Relaxed structures: I4/mmm In(101) on I4/mmm SnF4(001)

5 cells of In(101) on 3 of SnF4(001), with [1-3-1] along [110]; the film is strained by +3.8% and +0.2% in the plane and −3.2% along its normal. The learned potential PET-MAD placed the film on the substrate, for up to three pairs of terminations. DFT then relaxed up to 6 Å on each side of the interface, with the rest of the substrate held and the rest of the film rigid, and the same atoms of each slab alone.

The strained slab of I4/mmm In(101) alone (In25), relaxed in r2SCAN+rVV10:
25
Lattice="4.0647 4.0647 0 -8.1294 4.0647 0 0 0 24" pbc="T T F"
In -0.661 0.908 6.702
In -3.1 3.347 6.701
In 0.152 4.16 6.701
In -5.539 5.784 6.7
In -2.288 6.598 6.699
In -2.47 1.542 9.364
In 0.782 2.354 9.364
In -4.909 3.981 9.363
In -1.657 4.794 9.364
In -4.096 7.231 9.364
In -1.141 2.985 11.996
In 2.11 3.797 11.996
In -6.832 4.611 11.996
In -3.58 5.423 11.996
In -0.329 6.236 11.996
In -0.577 1.074 14.545
In -3.016 3.513 14.545
In 0.236 4.326 14.545
In -5.455 5.952 14.545
In -2.203 6.765 14.545
In -2.448 1.627 17.194
In 0.804 2.439 17.194
In -4.886 4.065 17.194
In -1.635 4.878 17.194
In -4.073 7.317 17.194
